Relaxed surfaces of Fe3Si3Al2 (P-4n2)

Miller indices refer to the conventional cell with roughly a = 5.5 Å, c = 13.1 Å. A slab's termination, or an adsorbate's site, needn't be the most stable one. Unless it was free, the lattice is the bulk crystal's, which may come from another functional.

A (103) slab (32 Al, 48 Fe and 48 Si atoms, net moment 1.6 μB), relaxed in r2SCAN with the first 50 atoms held:
128
Lattice="5.4669 0 0 0 20.9472 0 0 0 27.5958" pbc="T T F"
Al 0.882 10.321 11.628
Al 1.852 20.795 11.628
Fe 0 1.241 11.695
Fe 2.733 4.725 11.687
Fe 0 8.22 11.691
Fe 2.733 11.714 11.695
Fe 0 15.199 11.687
Fe 2.733 18.694 11.691
Si 4.612 3.318 12.372
Si 3.589 13.791 12.372
Fe 2.733 1.913 12.541
Fe 2.733 8.855 12.49
Fe 0 12.387 12.541
Fe 0 19.328 12.49
Fe 0 5.445 12.592
Fe 2.733 15.918 12.592
Si 1.778 6.828 12.797
Si 0.956 17.302 12.797
Si 4.262 10.455 13.129
Si 3.939 20.928 13.129
Al 1.685 3.848 13.559
Al 1.049 14.321 13.559
Al 4.585 7.683 13.724
Al 3.615 18.157 13.724
Si 0.855 1.431 13.872
Si 1.878 11.904 13.872
Si 3.689 5.331 13.986
Si 4.511 15.805 13.986
Si 1.205 9.116 14.193
Si 1.528 19.589 14.193
Al 3.782 2.467 14.656
Al 4.418 12.94 14.656
Al 0.882 6.041 15.029
Al 1.852 16.515 15.029
Fe 2.733 0.445 15.088
Fe 0 3.94 15.092
Fe 2.733 7.434 15.096
Fe 0 10.919 15.088
Fe 2.733 14.413 15.092
Fe 0 17.908 15.096
Si 3.589 9.511 15.773
Si 4.612 19.985 15.773
Fe 2.733 4.575 15.891
Fe 0 8.106 15.942
Fe 0 15.048 15.891
Fe 2.733 18.58 15.942
Fe 0 1.164 15.993
Fe 2.733 11.638 15.993
Si 1.778 2.548 16.198
Si 0.956 13.021 16.198
Si 1.552 0.208 7.214
Si 1.182 10.681 7.214
Si 4.041 3.8 7.463
Si 4.16 14.274 7.463
Al 4.397 0.672 7.731
Si 1.094 7.389 7.726
Al 3.803 11.146 7.731
Si 1.639 17.863 7.726
Al 1.598 4.139 7.975
Al 1.136 14.613 7.975
Fe 2.575 2.024 8.234
Fe 2.657 9.074 8.249
Fe 0.158 12.498 8.234
Fe 0.076 19.548 8.249
Fe 5.311 5.551 8.414
Fe 2.889 16.024 8.414
Si 4.492 7.64 8.947
Si 3.708 18.114 8.947
Fe 2.665 6.196 9.048
Fe 0.069 16.669 9.048
Fe 5.369 2.708 9.093
Fe 0.031 9.719 9.134
Fe 2.831 13.182 9.093
Fe 2.702 20.192 9.134
Si 0.894 0.694 9.479
Si 1.84 11.168 9.479
Si 3.939 4.33 9.841
Si 4.262 14.804 9.841
Al 1.717 8.145 10.199
Al 1.016 18.618 10.199
Al 3.583 1.505 10.266
Al 4.617 11.979 10.266
Si 0.843 5.694 10.459
Si 1.89 16.167 10.459
Si 3.752 9.628 10.603
Si 4.448 20.101 10.603
Si 1.513 2.95 10.758
Si 1.221 13.424 10.758
Al 3.794 6.728 11.225
Al 4.406 17.201 11.225
Si 4.274 6.201 16.526
Si 3.926 16.675 16.526
Al 1.149 10.013 17.011
Al 1.584 20.487 17.011
Al 4.566 3.32 17.117
Al 3.634 13.794 17.117
Si 1.885 7.474 17.26
Si 0.848 17.948 17.26
Si 3.671 0.995 17.411
Si 4.53 11.468 17.411
Si 1.138 4.773 17.536
Si 1.595 15.246 17.536
Al 4.471 8.641 18.004
Al 3.73 19.115 18.004
Al 0.908 1.788 18.516
Fe 2.729 3.237 18.528
Fe 0.103 6.632 18.514
Al 1.826 12.262 18.516
Fe 0.004 13.711 18.528
Fe 2.631 17.106 18.514
Fe 2.855 10.184 18.673
Fe 5.345 20.657 18.673
Si 3.704 5.333 18.884
Si 4.497 15.807 18.884
Fe 2.681 0.243 19.33
Fe 5.39 3.866 19.335
Fe 2.816 7.357 19.294
Fe 0.053 10.717 19.33
Fe 2.81 14.339 19.335
Fe 5.384 17.831 19.294
Si 1.138 8.724 19.632
Si 1.595 19.198 19.632
Si 4.276 1.851 19.798
Si 3.925 12.325 19.798
Al 1.573 5.417 20.122
Al 1.161 15.891 20.122
Al 4.173 8.914 20.5
Al 4.028 19.387 20.5

A (001) slab (16 Al, 24 Fe and 24 Si atoms, net moment 1.1 μB), relaxed in r2SCAN with the first 22 atoms held:
64
Lattice="7.7313 0 0 0 7.7313 0 0 0 27.1709" pbc="T T F"
Fe 5.799 1.933 11.408
Fe 1.933 5.799 11.408
Al 0.118 1.365 12.328
Al 3.748 2.501 12.328
Al 3.984 5.231 12.328
Al 7.613 6.366 12.328
Fe 3.866 0 12.565
Fe 0 3.866 12.565
Si 5.799 0.581 13.585
Fe 1.933 1.933 13.585
Si 5.799 3.284 13.585
Si 1.933 4.447 13.585
Fe 5.799 5.799 13.585
Si 1.933 7.15 13.585
Fe 0 0 14.606
Fe 3.866 3.866 14.606
Al 3.748 1.365 14.843
Al 0.118 2.501 14.843
Al 7.613 5.231 14.843
Al 3.984 6.366 14.843
Fe 5.799 1.933 15.763
Fe 1.933 5.799 15.763
Si 7.036 5.697 7.17
Si 4.561 5.9 7.17
Fe 1.933 5.799 7.359
Al 1.092 0.209 8.068
Al 2.773 3.656 8.068
Fe 3.631 0.003 8.212
Fe 0.234 3.862 8.212
Al 6.018 0.317 8.409
Al 5.579 3.549 8.409
Fe 5.799 5.799 9.319
Fe 1.933 1.933 9.399
Si 0.559 5.729 9.492
Si 3.307 5.868 9.492
Si 4.146 1.637 9.751
Si 7.451 2.229 9.751
Fe 7.673 0.024 10.296
Fe 3.924 3.842 10.296
Si 2.178 0.42 11.053
Si 1.688 3.445 11.053
Si 6.063 4.363 11.091
Si 5.534 7.234 11.091
Si 1.668 0.497 16.08
Si 2.198 3.368 16.08
Si 5.554 4.286 16.118
Si 6.043 7.311 16.118
Fe 0.058 3.889 16.875
Fe 3.807 7.708 16.875
Si 3.585 5.503 17.42
Si 0.28 6.094 17.42
Si 7.173 1.863 17.679
Si 4.424 2.003 17.679
Fe 5.799 5.799 17.772
Fe 1.933 1.933 17.852
Al 1.713 4.182 18.762
Al 2.153 7.415 18.762
Fe 4.1 3.869 18.959
Fe 7.497 7.728 18.959
Al 6.639 4.075 19.103
Al 4.958 7.522 19.103
Fe 5.799 1.933 19.812
Si 0.695 1.831 20.001
Si 3.17 2.034 20.001

A (103) slab (32 Al, 48 Fe and 48 Si atoms, net moment 2 μB), relaxed in r2SCAN with the first 50 atoms held:
128
Lattice="5.4669 0 0 0 20.9472 0 0 0 27.7434" pbc="T T F"
Al 0.882 1.761 11.628
Al 1.852 12.234 11.628
Fe 2.733 3.154 11.695
Fe 0 6.638 11.687
Fe 2.733 10.133 11.691
Fe 0 13.627 11.695
Fe 2.733 17.112 11.687
Fe 0 20.607 11.691
Si 3.589 5.231 12.372
Si 4.612 15.704 12.372
Fe 2.733 0.294 12.49
Fe 0 3.826 12.541
Fe 0 10.768 12.49
Fe 2.733 14.3 12.541
Fe 2.733 7.358 12.592
Fe 0 17.831 12.592
Si 0.956 8.741 12.797
Si 1.778 19.215 12.797
Si 4.262 1.894 13.129
Si 3.939 12.368 13.129
Al 1.049 5.761 13.559
Al 1.685 16.234 13.559
Al 3.615 9.596 13.724
Al 4.585 20.07 13.724
Si 1.878 3.344 13.872
Si 0.855 13.817 13.872
Si 4.511 7.244 13.986
Si 3.689 17.718 13.986
Si 1.205 0.555 14.193
Si 1.528 11.029 14.193
Al 4.418 4.38 14.656
Al 3.782 14.853 14.656
Al 1.852 7.954 15.029
Al 0.882 18.428 15.029
Fe 0 2.358 15.088
Fe 2.733 5.853 15.092
Fe 0 9.347 15.096
Fe 2.733 12.832 15.088
Fe 0 16.326 15.092
Fe 2.733 19.821 15.096
Si 3.589 0.951 15.773
Si 4.612 11.424 15.773
Fe 0 6.488 15.891
Fe 2.733 10.019 15.942
Fe 2.733 16.961 15.891
Fe 0 20.493 15.942
Fe 2.733 3.077 15.993
Fe 0 13.551 15.993
Si 0.956 4.461 16.198
Si 1.778 14.934 16.198
Si 1.232 2.126 7.204
Si 4.074 16.222 7.37
Si 4.163 5.694 7.487
Al 3.793 2.572 7.714
Si 1.623 9.358 7.744
Al 4.33 13.109 7.769
Si 1.06 19.964 7.824
Al 1.553 16.631 7.865
Al 1.119 6.041 7.982
Fe 0.153 3.919 8.223
Fe 5.464 10.986 8.31
Fe 2.6 0.603 8.354
Fe 2.869 7.453 8.402
Fe 2.61 14.613 8.37
Fe 5.23 18.01 8.463
Si 4.298 20.124 8.587
Si 3.691 9.529 8.977
Fe 2.589 18.605 8.986
Fe 0.009 1.136 9.086
Fe 2.815 4.624 9.107
Fe 0.055 8.083 9.052
Fe 2.717 11.619 9.113
Fe 5.391 15.162 9.096
Si 0.925 13.071 9.248
Si 1.864 2.576 9.48
Si 3.679 16.606 9.701
Si 4.226 6.248 9.863
Al 1.029 10.037 10.198
Al 1.727 20.474 10.25
Al 4.606 3.386 10.26
Al 3.622 13.861 10.303
Si 0.866 17.779 10.446
Si 1.873 7.563 10.458
Si 3.732 1.012 10.561
Si 4.485 11.536 10.588
Si 1.2 4.84 10.758
Si 1.548 15.26 10.752
Al 3.891 19.035 11.072
Al 4.409 8.644 11.239
Si 3.915 8.107 16.531
Si 4.221 18.597 16.626
Al 1.162 1.438 17.007
Al 1.547 11.877 17.016
Al 3.642 5.222 17.122
Al 4.519 15.808 17.134
Si 0.842 9.312 17.258
Si 1.884 19.838 17.266
Si 4.537 2.887 17.407
Si 3.626 13.409 17.428
Si 1.612 6.684 17.537
Si 1.168 17.157 17.542
Al 4.494 0.062 18.012
Al 3.732 10.582 18.009
Al 0.842 14.135 18.245
Al 1.824 3.691 18.519
Fe 0.014 5.172 18.542
Fe 2.632 8.574 18.524
Fe 0.123 18.983 18.537
Fe 2.723 15.569 18.587
Fe 2.866 1.603 18.686
Fe 5.303 12.141 18.745
Si 4.491 7.267 18.912
Fe 0.063 2.133 19.332
Fe 2.814 5.776 19.341
Fe 5.379 9.308 19.311
Si 3.86 17.647 19.298
Fe 2.851 19.686 19.318
Fe 2.605 12.797 19.41
Fe 0.054 16.147 19.356
Si 1.582 10.716 19.642
Si 1.158 0.13 19.65
Si 3.935 3.757 19.789
Si 4.369 14.198 19.806
Al 1.167 7.343 20.125
Al 1.557 17.788 20.143
Al 4.19 0.332 20.508
Al 3.991 10.891 20.513
Si 1.531 14.719 20.524

A (110) slab (24 Al, 36 Fe and 36 Si atoms, net moment 2.9 μB), relaxed in r2SCAN with the first 34 atoms held:
96
Lattice="7.7313 0 0 0 13.0309 0 0 0 25.737" pbc="T T F"
Al 3.984 8.515 10.936
Al 7.613 11.031 10.936
Si 3.39 0.741 11.256
Si 0.476 5.774 11.256
Fe 5.799 1.081 11.504
Fe 1.933 3.258 11.504
Si 4.447 3.258 11.504
Si 7.15 3.258 11.504
Fe 5.799 5.435 11.504
Fe 1.933 7.596 11.504
Fe 5.799 9.773 11.504
Fe 1.933 11.95 11.504
Si 0.476 0.741 11.751
Si 3.39 5.774 11.751
Al 7.613 8.515 12.071
Al 3.984 11.031 12.071
Si 1.933 9.773 12.855
Si 5.551 7.257 12.96
Si 6.046 12.289 12.96
Al 2.501 2 13.318
Al 1.365 4.515 13.318
Fe 3.866 0 13.436
Fe 0 2.237 13.436
Fe 3.866 4.278 13.436
Fe 0 6.515 13.436
Fe 3.866 8.752 13.436
Fe 0 10.794 13.436
Al 5.231 2 13.554
Al 6.366 4.515 13.554
Si 2.18 7.257 13.912
Si 1.685 12.289 13.912
Si 5.799 9.773 14.018
Al 0.118 8.515 14.801
Al 3.748 11.031 14.801
Si 7.606 0.157 7.285
Fe 5.835 3.561 7.309
Si 4.387 5.532 7.323
Al 3.216 7.626 7.3
Al 0.591 7.951 7.303
Si 0.612 3.322 7.451
Si 3.219 3.251 7.482
Fe 1.96 1.171 7.589
Fe 1.888 5.422 7.595
Si 7.188 5.564 7.64
Fe 5.799 7.59 7.815
Fe 2.516 9.986 7.844
Fe 5.786 11.949 7.924
Al 0.128 10.667 8.134
Si 4.03 0.313 8.241
Si 5.651 9.713 9.035
Si 2.035 12.226 9.046
Al 6.267 1.875 9.161
Al 5.302 4.476 9.431
Si 1.55 6.929 9.355
Fe 3.85 2.245 9.525
Al 1.24 2.076 9.635
Fe 0.049 4.321 9.562
Al 2.58 4.438 9.627
Fe 3.872 6.491 9.551
Fe 7.726 8.711 9.616
Fe 3.839 10.945 9.627
Fe 7.71 12.997 9.597
Si 6.034 7.265 10.142
Si 1.937 9.756 10.259
Si 5.575 12.244 10.257
Si 7.149 0.891 15.228
Si 4.469 5.597 15.228
Fe 1.959 9.682 15.272
Fe 5.821 11.947 15.317
Fe 1.901 1.12 15.422
Si 3.285 3.24 15.434
Fe 1.983 5.388 15.431
Fe 5.802 7.584 15.362
Si 0.642 3.231 15.451
Fe 5.813 3.3 15.464
Si 7.29 5.687 15.525
Si 4.278 0.695 15.554
Al 0.26 11.153 15.819
Al 3.808 8.573 16.002
Si 5.833 9.809 16.599
Si 1.745 7.356 16.688
Si 2.164 12.459 17.075
Fe 7.702 0.017 17.232
Fe 3.894 10.94 17.215
Fe 3.909 2.076 17.347
Fe 3.937 6.508 17.316
Fe 0.019 8.754 17.265
Fe 0.007 4.397 17.364
Al 6.468 2.083 17.524
Si 6.431 6.739 17.52
Al 5.179 4.381 17.563
Si 2.036 9.748 17.641
Si 5.374 12.787 17.551
Al 1.321 1.99 17.709
Al 2.562 4.365 17.653
Al 7.336 10.983 18.333

A (112) slab (32 Al, 48 Fe and 48 Si atoms, net moment 0.4 μB), relaxed in r2SCAN with the first 51 atoms held:
128
Lattice="7.7313 0 0 0 15.1518 0 0 0 27.2863" pbc="T T F"
Al 5.231 -0.001 11.526
Fe 5.799 3.574 11.537
Al 0.118 4.655 11.518
Si 5.799 6.136 11.486
Fe 0 7.311 11.507
Fe 5.799 11.15 11.537
Fe 0 14.886 11.507
Si 0.476 10.732 11.577
Al 2.501 15.03 11.729
Si 6.046 8.84 11.86
Al 3.748 4.075 12.495
Fe 3.866 1.658 12.648
Si 1.685 2.539 12.617
Fe 1.933 5.446 12.648
Fe 3.866 9.234 12.648
Fe 1.933 13.022 12.648
Si 4.447 13.022 12.648
Si 7.15 13.022 12.648
Si 1.685 8.354 12.679
Al 3.748 6.818 12.801
Si 6.046 2.053 13.436
Al 2.501 11.015 13.567
Si 0.476 0.161 13.719
Fe 0 3.582 13.79
Si 5.799 4.757 13.81
Al 0.118 6.238 13.778
Fe 5.799 7.319 13.759
Al 5.231 10.894 13.77
Fe 0 11.158 13.79
Fe 5.799 14.895 13.759
Si 3.39 15.06 14.145
Si 7.255 9.012 14.476
Al 3.984 2.682 14.842
Si 1.933 4.164 14.81
Fe 3.866 5.338 14.831
Fe 3.866 12.914 14.831
Fe 1.933 1.601 14.862
Si 4.342 8.76 14.902
Fe 1.933 9.177 14.862
Al 1.365 13.178 14.851
Al 6.366 13.058 15.054
Si 2.18 6.867 15.185
Al 7.613 2.102 15.819
Si 5.551 0.567 15.942
Fe 5.799 3.474 15.973
Si 5.551 6.381 16.004
Fe 0 7.262 15.973
Si 0.581 11.05 15.973
Si 3.284 11.05 15.973
Fe 5.799 11.05 15.973
Fe 0 14.838 15.973
Al 0.29 9.371 6.553
Si 0.599 11.719 6.81
Si 0.363 4.66 7.118
Fe 5.839 4.268 7.221
Fe 7.697 7.087 7.204
Si 5.801 8.527 7.33
Fe 5.98 11.041 7.403
Si 3.5 4.139 7.51
Al 4.931 13.641 7.782
Si 2.159 7.824 7.944
Al 6.528 1.975 8.046
Al 1.689 2.407 8.007
Fe 7.455 13.44 7.999
Fe 2.275 12.998 8.133
Fe 4.055 2.035 8.224
Al 4.335 6.427 8.154
Fe 3.927 9.269 8.333
Fe 1.971 5.573 8.366
Si 2.004 10.432 8.384
Si 4.084 11.549 8.72
Si 3.271 15.094 9.117
Si 0.519 0.084 9.236
Fe 5.819 0.13 9.316
Fe 0.019 3.622 9.317
Al 7.416 5.933 9.307
Al 0.116 8.622 9.296
Fe 0.063 11.195 9.292
Si 5.283 4.044 9.404
Fe 5.842 7.617 9.536
Si 5.778 9.945 9.564
Si 2.18 4.047 10.178
Al 6.311 13.053 10.163
Fe 1.92 1.723 10.352
Si 4.397 1.984 10.435
Si 1.888 6.72 10.443
Al 1.308 12.985 10.362
Fe 3.861 13.135 10.41
Fe 3.869 5.558 10.502
Al 3.92 8.137 10.51
Fe 1.935 9.288 10.499
Si 7.135 1.838 10.664
Si 3.328 11.017 11.196
Al 7.609 4.827 15.991
Si 2.367 15.115 16.354
Fe 1.941 5.31 16.939
Al 6.409 9.036 16.938
Si 1.927 2.772 17.016
Si 4.614 13.048 16.982
Fe 3.869 1.572 17.147
Al 3.935 4.16 17.133
Fe 3.899 9.15 17.127
Fe 2.045 12.992 17.072
Al 1.477 8.839 17.216
Si 3.562 6.892 17.336
Si 7.448 13.113 17.374
Fe 0.051 3.477 18.05
Si 5.901 2.132 18.098
Fe 5.833 14.735 18.067
Si 0.157 6.084 18.235
Fe 5.822 7.144 18.2
Al 0.18 0.736 18.274
Fe 7.702 10.966 18.264
Al 5.162 10.817 18.439
Si 5.926 4.762 18.463
Al 2.541 11.216 18.522
Si 2.429 14.75 18.69
Si 1.861 4.358 19.23
Fe 3.882 5.541 19.151
Si 7.493 8.624 19.189
Fe 4.085 13.155 19.169
Fe 2.085 1.872 19.252
Si 4.065 8.063 19.416
Si 6.361 12.813 19.419
Fe 2.017 9.164 19.545
Al 4.41 0.677 19.674
Al 4.119 3.201 19.76
Al 1.892 6.825 19.793
